Relaxed structures from a DFT study of interstitial O near the interface of amorphous SiO2 on amorphous InGaZnO4

They can include metastable forms and reference structures, such as a clean host or a free molecule. Learned potentials proposed many of the starting structures, and made any amorphous part.

A periodic cell (Ga20In20O151Si35Zn20, charge +2, net moment 2 μB), relaxed in HSE06:
246
Lattice="11 0 0 0 11 0 0 0 26.3236" pbc="T T T"
Si 9.175 10.025 0.048
O 7.511 9.911 0.071
O 6.699 1.874 0.353
O 9.652 0.459 0.469
Zn 8.818 2.114 0.513
O 4.62 3.694 0.517
O 1.454 7.53 0.484
Ga 6.222 0.138 0.644
Zn 0.369 5.732 0.592
O 2.157 2.439 0.697
O 2.114 10.409 0.711
In 5.298 5.746 0.812
O 9.448 6.036 0.974
O 6.465 7.451 1.103
O 9.767 8.967 1.179
Ga 0.534 8.686 1.746
Zn 3.06 3.751 1.93
In 8.376 7.457 1.894
O 3.734 8.399 1.896
In 1.926 0.888 2.11
O 9.112 3.136 2.147
O 1.077 4.654 2.165
O 6.217 10.883 2.446
O 2.906 7.881 2.591
O 4.415 5.249 2.67
Ga 10.748 3.498 2.838
O 0.876 10.043 3.031
O 0.04 7.407 3.059
O 6.066 2.746 3.19
O 0.456 1.849 3.264
Zn 5.175 9.461 3.292
O 3.554 10.677 3.299
O 3.149 2.349 3.403
Zn 7.914 2.38 3.382
O 8.172 8.515 3.675
Ga 5.727 4.42 3.777
In 5.008 1.15 3.946
O 7.143 5.579 3.893
Zn 0.847 5.806 3.875
Zn 7.562 10.317 3.938
Zn 4.018 6.527 4.111
Ga 2.182 10.013 4.327
O 8.56 0.867 4.402
O 5.205 7.926 4.407
O 10.442 4.408 4.487
In 10.643 0.668 4.745
In 10.015 8.124 4.723
O 2.43 6.045 4.954
Zn 6.951 7.334 5.029
O 5.909 10.526 5.008
Ga 2.64 2.183 5.194
In 8.537 4.887 5.34
O 1.794 0.527 5.429
O 4.816 4.608 5.419
O 7.322 3.194 5.633
O 2.753 8.913 5.621
O 10.711 9.806 5.626
O 8.691 6.906 5.821
O 4.345 1.848 5.872
O 0.23 6.981 6.057
Zn 4.969 9.144 6.125
O 1.919 3.528 6.224
O 10.225 1.871 6.403
Zn 10.96 3.678 6.449
Ga 3.197 4.924 6.368
In 8.095 1.417 6.532
Ga 1.921 7.494 6.498
Ga 5.709 3.551 6.757
O 6.305 7.937 7.04
O 8.253 10.475 7.217
O 9.495 4.782 7.286
O 3.062 6.39 7.441
In 2.068 10.458 7.359
Ga 10.051 6.631 7.486
Zn 10.121 9.804 7.52
O 6.181 1.821 7.629
O 4.243 10.152 7.629
Ga 4.542 0.974 7.673
O 6.611 4.926 7.717
O 4.023 3.875 7.884
Ga 7.588 8.913 7.928
O 2.764 1.298 8.105
O 1.591 8.587 8.094
O 9.274 8.15 8.218
Zn 10.431 1.655 8.501
O 8.547 2.263 8.509
Ga 2.434 3.022 8.522
Zn 5.76 6.653 8.482
O 0.338 10.951 8.476
Ga 7.981 4.065 8.659
O 0.419 6.162 8.741
O 0.599 3.289 8.75
In 2.317 7.011 9.4
Ga 6.752 1.53 9.49
O 4.366 7.689 9.523
O 6.908 9.256 9.608
O 4.999 0.752 9.696
Ga 10.807 4.729 9.676
In 4.789 9.649 9.845
O 6.633 3.349 9.948
Zn 4.851 4.13 9.887
O 8.975 4.97 9.929
Zn 0.894 9.708 10.098
O 3.147 3.037 10.277
O 6.317 6.196 10.457
O 3.524 5.581 10.561
O 2.844 10.175 10.77
O 7.65 0.771 10.873
O 10.294 10.463 10.887
In 8.358 9.756 11.014
In 3.151 1.161 11.098
O 1.385 8.032 11.071
O 0.555 5.023 11.33
Ga 7.957 5.885 11.251
Ga 4.789 6.77 11.353
O 9.775 2.564 11.45
Zn 2.382 4.326 11.542
O 8.98 7.338 11.692
Ga 10.592 0.973 11.944
In 7.755 2.661 11.903
O 1.292 1.669 12.031
O 4.775 8.559 12.048
O 5.706 2.525 12.346
In 0.141 6.958 12.367
Zn 10.578 3.896 12.634
O 7.598 4.664 12.581
In 2.708 8.957 12.779
O 7.593 9.531 12.91
O 3.608 1.173 13.135
O 4.575 5.764 13.075
O 2.206 6.906 13.374
O 9.919 0.085 13.466
O 2.472 4.221 13.467
Si 5.131 1.583 13.566
Zn 8.52 7.921 13.588
Ga 5.762 9.237 13.568
O 5.933 0.175 13.682
O 10.236 5.549 13.651
O 10.418 8.428 13.708
O 1.365 10.183 13.746
In 5.973 4.28 13.917
Si 3.129 5.672 13.91
Zn 7.901 0.213 13.97
O 8.235 2.135 14.041
In 1.921 2.134 14.059
O 10.861 2.727 14.15
Si 10.843 9.915 14.175
O 6.628 7.775 14.407
O 4.075 9.244 14.518
O 5.15 2.599 14.789
Si 9.481 2.596 15.002
Si 9.763 5.505 15.2
O 8.65 6.694 15.403
O 9.104 4.075 15.546
O 3.43 5.684 15.489
O 6.372 5.334 15.552
Si 7 6.769 15.64
O 10.375 10.052 15.734
O 2.071 2.04 16.022
O 0.041 5.753 16.13
Si 4.045 9.715 16.093
O 9.741 1.583 16.224
O 5.381 10.606 16.267
O 7.891 10.836 16.398
O 2.739 10.547 16.507
Si 9.505 0.045 16.661
Si 3.582 5.145 17.02
O 4.363 3.756 17.061
O 6.65 7.446 17.054
O 4.213 8.476 17.093
Si 6.503 0.212 17.231
Si 2.447 1.014 17.176
O 6.288 1.803 17.391
O 2.079 4.994 17.618
Si 0.568 5.561 17.634
Si 4.941 2.549 17.937
Si 5.253 7.523 17.877
O 3.771 1.435 18.024
O 4.456 6.132 17.961
O 1.244 0.905 18.248
O 9.872 10.793 18.195
O 0.557 7.039 18.291
O 10.563 4.591 18.461
O 6.486 10.533 18.694
Si 10.879 0.732 19.064
O 10.046 2.105 19.255
O 5.721 8.098 19.322
O 5.347 3.126 19.399
O 2.592 8.164 19.6
Si 10.299 3.618 19.722
Si 1.161 7.415 19.725
Si 5.874 9.624 19.878
O 4.358 10.002 20.327
O 3.079 3.958 20.41
O 0.193 0.059 20.487
O 0.168 8.413 20.516
Si 4.662 3.856 20.645
O 1.384 6.052 20.553
O 0.604 3.552 20.652
O 9.076 4.154 20.669
O 5.16 5.384 20.858
Si 3.32 8.888 20.857
Si 1.75 4.574 21.053
O 6.756 9.789 21.212
Si 0.587 9.753 21.333
O 2.167 9.661 21.688
O 4.016 7.715 21.753
O 4.945 3.016 21.995
Si 4.941 6.431 22.061
Si 8.792 3.972 22.246
O 6.426 6.93 22.415
O 7.526 3.019 22.494
O 1.873 4.678 22.656
O 10.809 9.796 22.732
Si 6.734 10.355 22.741
O 6.064 0.823 22.836
O 8.861 8.012 22.838
Si 6.093 2.418 22.942
O 10.13 3.437 22.979
O 8.489 5.393 23.042
O 8.303 10.574 23.13
Si 7.798 6.87 23.206
O 4.283 5.61 23.331
Si 9.41 9.442 23.398
O 6.025 9.345 23.759
Si 2.838 5.069 23.861
O 5.756 2.878 24.467
Si 10.52 3.438 24.546
O 2.2 6.345 24.668
O 0.68 2.356 24.832
O 2.896 3.729 24.795
O 7.509 6.92 24.818
O 2.937 0.93 25.029
O 2.78 9.076 24.986
O 9.676 9.366 24.992
O 10.828 4.921 25.179
O 9.083 3.162 25.285
Si 2.205 2.365 25.388
In 6.064 8.431 25.541
In 8.651 5.262 25.575
Si 2.637 7.577 25.61
Si 3.131 10.48 25.776
Si 5.934 3.182 26.03
O 4.19 7.199 26.057
O 4.729 10.322 26.229
O 6.835 4.535 26.289

A periodic cell (Ga40In40O301Si70Zn40, charge +2, net moment 2 μB), relaxed in HSE06:
491
Lattice="11 11 0 -11 11 0 0 0 26.3236" pbc="T T T"
Si -1.826 10.028 0.043
O -6.317 10.283 0.017
O -3.492 9.933 0.077
Si 9.316 10.053 0.094
O 7.628 9.919 0.156
O -1.326 11.462 0.431
O -4.305 12.858 0.386
O 6.725 12.893 0.37
O 1.482 7.555 0.512
O 9.733 11.523 0.453
Zn -2.162 13.114 0.522
O -6.358 14.727 0.528
O 4.629 14.7 0.544
O 1.524 18.449 0.491
Zn 0.383 5.753 0.591
Zn 8.829 13.135 0.585
Zn 0.409 16.763 0.605
O 2.163 2.466 0.734
O 2.217 10.444 0.732
Ga -4.795 11.131 0.692
Ga 6.302 11.143 0.663
O 2.17 13.456 0.688
In -5.713 5.761 0.837
O -8.944 10.402 0.794
In 5.392 5.766 0.878
O -1.542 6.058 0.977
O -1.5 17.017 0.988
O 6.606 7.445 1.109
O -4.532 7.465 1.113
O -1.234 8.973 1.172
O -1.012 20.012 1.175
Ga 0.52 8.68 1.774
In -2.624 7.464 1.909
O 3.748 8.41 1.947
Zn 3.014 14.801 1.947
In -2.417 18.578 1.85
Ga 0.934 19.694 1.883
Zn 3.062 3.797 1.959
In 1.946 11.916 2.117
O -1.894 14.148 2.141
O -1.941 3.185 2.196
O 1.045 4.705 2.172
In -9.108 11.958 2.192
O 1.077 15.656 2.186
O -4.944 10.727 2.457
O 6.215 10.915 2.462
O 2.915 7.899 2.639
O 4.43 5.272 2.686
Zn -6.365 9.321 2.689
O 4.317 16.356 2.658
O -8.259 8.42 2.805
Ga -0.261 14.511 2.848
Ga -0.3 3.566 2.864
O 0.883 10.061 3.008
O 0.001 7.432 3.085
O 0.022 18.427 3.07
O 0.755 21.204 3.141
O 0.445 12.854 3.248
O -4.957 13.711 3.162
O 6.019 13.842 3.213
O 0.453 1.969 3.324
Zn 5.177 9.496 3.332
O 3.558 10.703 3.34
O -7.489 10.888 3.3
Zn -3.101 13.361 3.354
O 3.136 13.377 3.401
O -7.854 13.485 3.445
Zn 7.873 13.482 3.502
O -2.841 8.518 3.663
O 8.182 8.53 3.663
Zn 3.676 17.957 3.734
Ga -5.303 15.368 3.801
Ga 5.594 15.529 3.774
O -3.941 5.637 3.894
Zn 0.831 5.843 3.882
Zn -3.628 10.253 3.878
Zn 7.589 10.338 3.917
In 5.022 12.193 3.944
O -3.896 16.531 3.928
Zn 0.836 16.841 3.897
In -5.989 12.138 4.014
Ga -8.73 9.787 4.134
Zn 4.04 6.511 4.163
O -5.853 8.176 4.268
Ga 2.161 10.037 4.334
O -2.464 11.788 4.267
O 5.203 7.943 4.428
O 8.581 11.882 4.39
O -0.621 4.496 4.497
O -0.572 15.413 4.494
In -0.297 0.6 4.697
In -0.413 11.658 4.705
In -0.979 19.133 4.74
In -1.044 8.137 4.753
Zn -4.171 7.391 4.929
O 2.455 17.091 4.931
O 2.405 6.078 4.966
Zn 6.971 7.317 4.961
O 5.939 10.549 5.013
Ga -8.421 13.19 5.184
Ga 2.622 13.184 5.187
O -4.877 10.851 5.273
In -2.547 4.96 5.367
O -9.204 11.529 5.4
O 1.745 11.549 5.423
O 4.803 15.533 5.443
O -6.226 15.644 5.427
In -2.498 15.849 5.353
O 2.706 8.941 5.644
O -0.296 9.809 5.625
O -3.746 14.157 5.603
O 7.36 14.186 5.614
O -8.32 8.98 5.698
O -0.419 20.807 5.714
O -2.396 6.961 5.837
O -2.313 17.883 5.807
O 4.309 12.798 5.87
O -6.703 12.925 5.908
Zn -5.983 9.278 5.987
O 0.193 6.999 6.084
Zn 5.008 9.152 6.128
O 0.234 17.981 6.083
O 1.918 14.536 6.229
O 1.874 3.539 6.257
O -0.9 12.868 6.329
Ga 3.202 15.964 6.287
O -0.76 1.854 6.376
Zn -0.095 3.678 6.36
Ga 3.15 4.923 6.379
In -3.105 12.263 6.387
Zn -0.068 14.64 6.417
Ga 1.892 7.505 6.503
In 8.128 12.39 6.5
Ga 1.926 18.503 6.523
Ga -5.354 14.524 6.743
Ga 5.705 14.528 6.753
O -4.751 7.948 6.972
O 6.298 7.913 7.045
O -1.521 4.791 7.286
O -2.736 10.449 7.284
In -8.978 10.459 7.259
In 2.055 10.461 7.339
O -1.532 15.76 7.286
O 3.03 6.4 7.444
O 8.187 10.51 7.363
Ga -0.955 6.62 7.519
Zn -0.886 9.787 7.526
O 3.037 17.358 7.452
Ga -0.969 17.615 7.479
O -6.75 10.149 7.582
O 4.242 10.134 7.623
O -4.872 12.824 7.642
O 6.184 12.813 7.588
Zn -0.936 20.812 7.586
O -4.38 4.922 7.686
Ga -6.496 11.967 7.655
Ga 4.543 11.959 7.663
O -4.419 15.887 7.71
Ga -3.434 8.858 7.877
Ga 7.563 8.882 7.945
O -7.014 14.89 7.9
O 4.033 14.86 7.885
O 1.577 8.597 8.135
O 2.768 12.277 8.121
O -1.741 8.129 8.245
O -8.258 12.262 8.153
O -1.755 19.121 8.239
O 1.607 19.596 8.156
Zn -0.551 1.657 8.444
Zn -5.282 6.641 8.415
O 0.327 10.964 8.445
Zn -0.653 12.629 8.379
Ga 2.413 3 8.516
Zn 5.755 6.616 8.468
O -10.665 10.948 8.466
O -2.521 13.207 8.455
O 8.549 13.257 8.488
Ga 2.416 14.021 8.461
Ga -3.015 4.057 8.636
Ga -3.034 15.013 8.62
O 0.569 14.257 8.697
O 0.592 3.265 8.792
O 0.41 6.152 8.771
O 0.386 17.147 8.755
In 2.319 6.985 9.405
Ga 6.793 12.504 9.435
In 2.302 17.97 9.402
O -6.637 7.649 9.509
O 4.367 7.659 9.523
Ga -4.231 12.496 9.454
O -4.12 9.192 9.565
O 6.887 9.18 9.639
Ga -0.21 15.683 9.649
Ga -0.193 4.701 9.687
In -6.239 9.624 9.745
O -5.995 11.718 9.705
O 5.027 11.732 9.668
In 4.786 9.627 9.814
Zn 4.835 15.094 9.836
O -2.025 4.929 9.933
O 6.633 14.322 9.923
Zn -6.154 15.098 9.87
O -2.043 15.903 9.919
Zn 0.9 9.658 10.041
O -4.372 14.314 9.954
Zn 0.928 20.659 10.023
O 3.116 14.018 10.244
O -7.849 14.011 10.279
O -4.681 6.162 10.435
O -4.688 17.155 10.453
O 3.515 5.559 10.57
O 3.519 16.553 10.559
O 2.852 10.146 10.746
O -8.144 10.129 10.767
O 7.668 11.742 10.842
In -2.657 9.709 10.937
O -0.706 10.388 10.858
O 10.319 10.39 10.88
O -3.344 11.733 10.857
In 8.37 9.724 10.98
In 3.142 12.138 11.039
O 1.396 8.007 11.086
In -7.828 12.119 11.063
O 1.391 18.994 11.082
Ga -3.051 5.853 11.236
Ga -3.044 16.841 11.231
O 0.557 4.99 11.344
Ga -6.205 6.739 11.326
Ga 4.79 6.742 11.345
O 0.544 15.975 11.31
O -1.224 13.52 11.436
O -1.213 2.52 11.456
Zn 2.386 4.288 11.541
Zn 2.377 15.296 11.524
O -2.007 7.289 11.685
O -2.014 18.286 11.685
Ga -0.391 0.918 11.909
Ga -0.413 11.917 11.885
In -3.247 13.647 11.856
In 7.762 13.641 11.859
O 1.305 1.617 12.02
O 1.287 12.608 12.008
O -6.233 8.5 12.057
O 4.768 8.522 12.054
O 5.728 13.498 12.34
In 0.146 6.92 12.365
O -5.277 13.501 12.363
In 0.139 17.916 12.352
Zn -0.418 3.854 12.637
O -3.391 4.632 12.573
Zn -0.417 14.847 12.617
O -3.392 15.635 12.579
In -8.291 8.916 12.747
In 2.707 8.927 12.758
O -3.416 9.488 12.842
O 7.593 9.5 12.878
O 4.583 5.731 13.08
O -7.377 12.139 13.117
O 3.617 12.145 13.086
O 4.58 16.718 13.067
O 2.21 6.873 13.383
O -1.068 11.048 13.433
O 9.935 11.048 13.45
O 2.206 17.862 13.375
O 2.481 4.186 13.47
Ga -5.238 9.199 13.543
Si 5.133 12.553 13.544
O 2.472 15.177 13.452
Zn -2.477 7.902 13.556
Ga 5.765 9.209 13.553
Si -5.861 12.546 13.567
O -0.753 16.504 13.643
Zn -2.48 18.891 13.562
O -0.746 5.51 13.664
O -0.581 8.393 13.704
O -5.056 11.137 13.677
O 5.937 11.145 13.674
O -0.584 19.387 13.705
O -9.624 10.132 13.753
O 1.374 10.146 13.755
Zn -3.083 11.19 13.836
Si 3.136 5.639 13.908
Zn 7.915 11.192 13.893
In -5.021 15.236 13.907
In 5.975 15.243 13.897
Si 3.133 16.628 13.895
In 1.931 2.087 14.035
O -2.756 13.099 14.017
In 1.923 13.08 14.023
O 8.244 13.104 14.028
O -0.129 13.693 14.146
O -0.125 2.693 14.157
Si -0.154 9.882 14.161
Si -0.15 20.874 14.165
O -4.339 7.767 14.411
O 6.646 7.761 14.411
O -6.912 9.221 14.516
O 4.084 9.219 14.516
O -5.846 13.555 14.796
O 5.138 13.564 14.772
Si -1.512 2.558 14.993
Si -1.515 13.555 14.983
Si -1.227 5.465 15.207
Si -1.232 16.461 15.187
O -2.334 6.655 15.412
O -2.342 17.65 15.399
O -1.889 4.035 15.548
O -4.624 5.312 15.528
O 3.43 5.657 15.493
O -1.896 15.033 15.533
O -4.632 16.31 15.537
O 3.435 16.64 15.478
Si -3.982 6.74 15.63
Si -3.99 17.738 15.631
O -0.633 10.024 15.716
O -0.62 21.018 15.726
O -8.9 13.01 16.002
O 2.1 12.999 15.99
Si -6.939 9.695 16.085
Si 4.06 9.685 16.088
O 0.044 16.705 16.123
O -1.257 1.548 16.221
O 0.043 5.709 16.151
O -1.259 12.55 16.214
O -5.618 10.604 16.277
O 5.39 10.581 16.274
O -3.105 10.799 16.442
O 7.901 10.791 16.423
O -8.249 10.516 16.514
O 2.752 10.509 16.514
Si -1.495 11.014 16.655
Si 9.513 11.011 16.657
Si 3.593 5.122 17.021
Si 3.594 16.117 17.01
O -4.334 7.404 17.052
O 6.666 7.406 17.054
O 4.23 8.447 17.091
O -6.762 8.458 17.089
O -6.621 14.736 17.065
O 4.385 14.734 17.066
Si -4.49 11.195 17.244
Si 6.516 11.184 17.235
Si -8.535 11.992 17.163
Si 2.467 11.987 17.157
O -4.699 12.787 17.416
O 6.306 12.778 17.386
O 2.095 4.966 17.632
Si 0.581 5.527 17.649
O 2.092 15.964 17.613
Si 0.578 16.523 17.623
Si -5.73 7.496 17.87
Si 5.271 7.496 17.877
Si -6.052 13.531 17.948
Si 4.959 13.521 17.933
O 4.466 6.109 17.966
O -7.221 12.417 18.026
O 3.788 12.41 18.011
O 4.461 17.111 17.953
O -1.091 10.76 18.184
O 9.896 10.768 18.192
O -9.742 11.898 18.232
O 1.268 11.899 18.235
O 0.571 7.01 18.302
O 0.558 18.004 18.277
O -0.413 4.563 18.496
O -0.417 15.553 18.461
O -4.52 10.518 18.71
O 6.488 10.522 18.708
Si -0.097 0.707 19.057
Si -0.093 11.704 19.051
O -0.926 2.078 19.277
O -5.263 8.07 19.318
O 5.736 8.08 19.321
O -0.932 13.071 19.257
O -5.663 14.113 19.415
O 5.364 14.082 19.403
O 2.604 8.132 19.617
O 2.593 19.125 19.584
Si 1.17 7.39 19.737
Si -0.672 14.582 19.725
Si 1.159 18.383 19.711
Si -0.681 3.588 19.755
Si -5.127 9.596 19.881
Si 5.88 9.604 19.886
O -6.648 9.962 20.318
O 4.361 9.977 20.329
O 3.113 14.962 20.405
O 3.084 3.943 20.461
O 0.177 8.393 20.522
O -10.764 11.026 20.472
O 0.23 11.034 20.475
O 1.377 17.022 20.542
O 0.17 19.385 20.502
O 1.384 6.032 20.572
O 0.641 14.516 20.647
Si 4.693 14.825 20.649
O 0.613 3.535 20.703
O -1.916 4.115 20.689
Si -6.329 14.847 20.669
O -1.894 15.118 20.668
Si -7.674 8.838 20.844
O 5.17 5.377 20.868
Si 3.333 8.861 20.871
O 5.227 16.343 20.854
Si 1.756 4.565 21.1
Si 1.775 15.555 21.051
O -4.259 9.769 21.224
O 6.753 9.77 21.225
Si 0.601 9.733 21.337
Si 0.603 20.718 21.325
O -6.97 7.66 21.725
O -8.82 9.602 21.687
O 2.178 9.63 21.703
O 4.041 7.702 21.771
Si -6.019 6.398 22.047
O -6.026 14.018 22.018
O 4.956 13.981 22
Si 4.966 6.416 22.083
Si -2.175 14.962 22.25
Si -2.204 3.949 22.27
O -4.55 6.94 22.402
O 6.453 6.91 22.428
O -3.446 14.017 22.512
O 7.529 13.998 22.519
O 1.91 15.673 22.649
O 1.879 4.706 22.699
O -0.186 9.793 22.73
Si -4.268 10.348 22.749
O -0.168 20.782 22.721
O -2.117 7.998 22.826
Si 6.768 10.341 22.755
O -4.919 11.824 22.84
O 6.072 11.798 22.863
O -2.122 19.022 22.853
O -0.872 3.419 23.012
O -2.508 5.38 23.039
Si -4.878 13.419 22.966
Si 6.096 13.396 22.969
O -0.838 14.425 22.979
O -2.464 16.396 23.008
O -2.694 10.557 23.116
O 8.341 10.588 23.096
Si -3.183 6.861 23.205
Si -3.166 17.859 23.213
O 4.306 5.594 23.349
O 4.337 16.57 23.314
Si -1.585 9.43 23.394
Si 9.435 9.453 23.407
O 6.113 9.318 23.795
O -4.983 9.359 23.781
Si 2.866 5.062 23.903
Si 2.884 16.058 23.854
O -5.211 13.868 24.493
O 5.756 13.863 24.488
Si -0.44 14.43 24.548
Si -0.474 3.442 24.58
O 2.281 17.348 24.645
O 2.261 6.335 24.738
O 2.921 3.701 24.803
O -3.474 6.926 24.813
O 0.725 13.344 24.808
O 2.938 14.719 24.783
O -3.441 17.887 24.824
O 0.692 2.365 24.859
O -8.239 9.075 25.041
O 2.846 9.076 25.02
O -1.337 9.352 24.987
O 3.001 11.935 25.03
O -1.288 20.406 24.991
O -8.077 11.907 25.106
O -0.161 4.938 25.179
O -0.128 15.909 25.178
O -1.903 3.177 25.332
O -1.879 14.15 25.285
Si 2.211 2.361 25.432
Si 2.244 13.361 25.385
In -2.347 5.267 25.599
In -4.927 8.428 25.556
In 6.168 8.436 25.598
In -2.306 16.246 25.612
Si 2.678 18.557 25.64
Si 2.701 7.583 25.667
Si 3.215 10.491 25.791
Si -7.915 10.458 25.864
O -6.764 7.239 26.088
O 4.249 7.21 26.125
Si -5.052 14.183 26.062
Si 5.939 14.191 26.053
O 4.821 10.327 26.217
O -4.176 4.56 26.28
O -4.119 15.512 26.318
